Relaxed structures: Pd8Al21 with Co on 5 of 16 Pd sites

The cell and atoms relaxed within their starting symmetry. The learned potential PET-MAD chose the sites of any additives.

The crystal (Al42Co5Pd11), relaxed in r2SCAN:
58
Lattice="10.4599 0.0157 -0.0043 -5.1673 9.1066 -0.0105 -2.65 -4.5737 9.0362" pbc="T T T"
Al 0 0.006 0.004
Al 7.2 2.289 0.146
Al -0.192 2.961 0.192
Al 1.962 6.057 0.294
Pd 2.711 8.692 0.26
Al 5.261 0.365 0.569
Co 4.794 2.723 1.035
Al 2.418 3.535 1.329
Al 6.361 4.664 1.431
Al -0.297 5.557 1.408
Al 4.134 6.874 1.558
Co -1.919 3.589 1.73
Al -3.466 7.949 1.851
Al -1.551 1.192 2
Pd 1.094 1.314 1.987
Al 6.75 -1.187 2.429
Pd -1.028 7.827 2.491
Al 3.605 1.256 2.57
Co 2.031 5.529 2.753
Al 6.285 2.232 2.861
Al 0.365 3.599 3.017
Al 4.199 4.314 2.995
Al -2.292 5.513 3.154
Pd -4.722 6.41 3.474
Al -0.081 -0.226 3.883
Al -1.958 2.977 4.133
Pd 7.778 0.438 4.168
Al 0.245 6.198 4.279
Al 8.433 -2.199 4.382
Al 5.235 0.008 4.493
Al 1.755 1.76 4.576
Al 2.695 -1.368 4.682
Pd 4.35 2.453 4.813
Al -4.232 4.297 4.868
Al 2.437 4.413 5.04
Pd 0.085 3.55 5.597
Al -1.86 5.253 5.851
Al -1.089 1.221 6.023
Al 0.234 -2.581 6.051
Pd 1.152 -0.088 6.23
Al -3.847 2.008 6.175
Al 7.102 -0.795 6.428
Pd 4.634 -1.593 6.504
Al 3.55 0.799 6.582
Pd -2.089 -2.969 7.038
Al -6.038 3.79 7.007
Al 0.781 5.454 7.157
Co -3.753 4.629 7.29
Al 1.257 2.48 7.555
Al -1.755 3.258 7.614
Al 2.334 -2.157 7.653
Al -0.843 -0.734 7.728
Co -2.669 0.941 7.993
Al -4.926 0.183 8.486
Al 1.658 0.132 8.78
Pd 3.538 2.09 8.771
Al 0.013 -3.251 8.852
Al -4.236 2.822 8.883
